Relaxed structures from a DFT study of Ta2B (I4/mcm)

They can include metastable forms and reference structures, such as a clean host or a free molecule. Learned potentials proposed many of the starting structures, and made any amorphous part.

A crystal (Ta2B), relaxed in rev-vdW-DF2:
{"group": "I4/mcm", "cell": {"a": 5.78, "c": 4.876}, "sites": [["B", "4a", 0, 0, 0.25], ["Ta", "8h", 0.1672, 0.3328, 0.5]]}
